Relaxed crystal structures

Ba2BiInTe5 (Cmc21), relaxed in r2SCAN+rVV10:
{"group": "Cmc2_1", "cell": {"a": 4.601, "b": 20.482, "c": 14.048}, "sites": [["Ba", "4a", 0, 0.1135, 0], ["Ba", "4a", 0, 0.1278, 0.3732], ["Bi", "4a", 0, 0.2149, 0.6637], ["In", "4a", 0, 0.4377, 0.2451], ["Te", "4a", 0, 0.0473, 0.6294], ["Te", "4a", 0, 0.2837, 0.0166], ["Te", "4a", 0, 0.3086, 0.323], ["Te", "4a", 0, 0.3583, 0.6846], ["Te", "4a", 0, 0.4962, 0.916]]}

TlBaBiSnTe5 (Cmc21), relaxed in r2SCAN+rVV10:
{"group": "Cmc2_1", "cell": {"a": 4.53, "b": 20.55, "c": 13.982}, "sites": [["Tl", "4a", 0, 0.1267, 0], ["Ba", "4a", 0, 0.1252, 0.3584], ["Bi", "4a", 0, 0.2122, 0.6581], ["Sn", "4a", 0, 0.4381, 0.2679], ["Te", "4a", 0, 0.0358, 0.6485], ["Te", "4a", 0, 0.2918, 0.0081], ["Te", "4a", 0, 0.3079, 0.3211], ["Te", "4a", 0, 0.353, 0.6734], ["Te", "4a", 0, 0.4928, 0.9332]]}

TlBaInThTe5 (Cmc21), relaxed in r2SCAN+rVV10:
{"group": "Cmc2_1", "cell": {"a": 4.557, "b": 20.239, "c": 14.407}, "sites": [["Tl", "4a", 0, 0.1172, 0], ["Ba", "4a", 0, 0.1241, 0.3538], ["Th", "4a", 0, 0.2103, 0.6555], ["In", "4a", 0, 0.4433, 0.251], ["Te", "4a", 0, 0.0486, 0.6327], ["Te", "4a", 0, 0.2931, 0.008], ["Te", "4a", 0, 0.3051, 0.3071], ["Te", "4a", 0, 0.359, 0.672], ["Te", "4a", 0, 0.4961, 0.9185]]}

CsBaBiSnTe5 (Cmc21), relaxed in r2SCAN+rVV10:
{"group": "Cmc2_1", "cell": {"a": 4.532, "b": 21.318, "c": 14.806}, "sites": [["Cs", "4a", 0, 0.1166, 0.994], ["Ba", "4a", 0, 0.1368, 0.3584], ["Bi", "4a", 0, 0.21, 0.6493], ["Sn", "4a", 0, 0.442, 0.2456], ["Te", "4a", 0, 0.0421, 0.6296], ["Te", "4a", 0, 0.2924, 0.0071], ["Te", "4a", 0, 0.3174, 0.3], ["Te", "4a", 0, 0.3428, 0.6872], ["Te", "4a", 0, 0.4858, 0.897]]}

KBaBiSnTe5 (Cmc21), relaxed in r2SCAN+rVV10:
{"group": "Cmc2_1", "cell": {"a": 4.525, "b": 20.957, "c": 14.097}, "sites": [["K", "4a", 0, 0.1177, 0], ["Ba", "4a", 0, 0.1278, 0.3648], ["Bi", "4a", 0, 0.2164, 0.6551], ["Sn", "4a", 0, 0.4361, 0.2501], ["Te", "4a", 0, 0.0422, 0.6302], ["Te", "4a", 0, 0.2859, 0.0063], ["Te", "4a", 0, 0.3118, 0.3157], ["Te", "4a", 0, 0.3527, 0.6825], ["Te", "4a", 0, 0.4955, 0.9143]]}

TlBaBiSnTe5 (Cmc21), relaxed in r2SCAN+rVV10:
{"group": "Cmc2_1", "cell": {"a": 4.503, "b": 20.411, "c": 14.168}, "sites": [["Ba", "4a", 0, 0.1175, 0], ["Tl", "4a", 0, 0.1315, 0.3574], ["Bi", "4a", 0, 0.2174, 0.652], ["Sn", "4a", 0, 0.4399, 0.2558], ["Te", "4a", 0, 0.0423, 0.6339], ["Te", "4a", 0, 0.2898, 0.0099], ["Te", "4a", 0, 0.3125, 0.3222], ["Te", "4a", 0, 0.3582, 0.6809], ["Te", "4a", 0, 0.4907, 0.9198]]}

TlBaBiSnTe5 (P3m1), relaxed in r2SCAN+rVV10:
{"group": "P3m1", "cell": {"a": 4.526, "c": 17.855}, "sites": [["Te", "1a", 0, 0, 0], ["Bi", "1b", "1/3", "2/3", 0.0978], ["Te", "1c", "2/3", "1/3", 0.1988], ["Tl", "1a", 0, 0, 0.3188], ["Te", "1b", "1/3", "2/3", 0.4275], ["Ba", "1c", "2/3", "1/3", 0.5454], ["Te", "1a", 0, 0, 0.6778], ["Sn", "1b", "1/3", "2/3", 0.7822], ["Te", "1c", "2/3", "1/3", 0.8671]]}
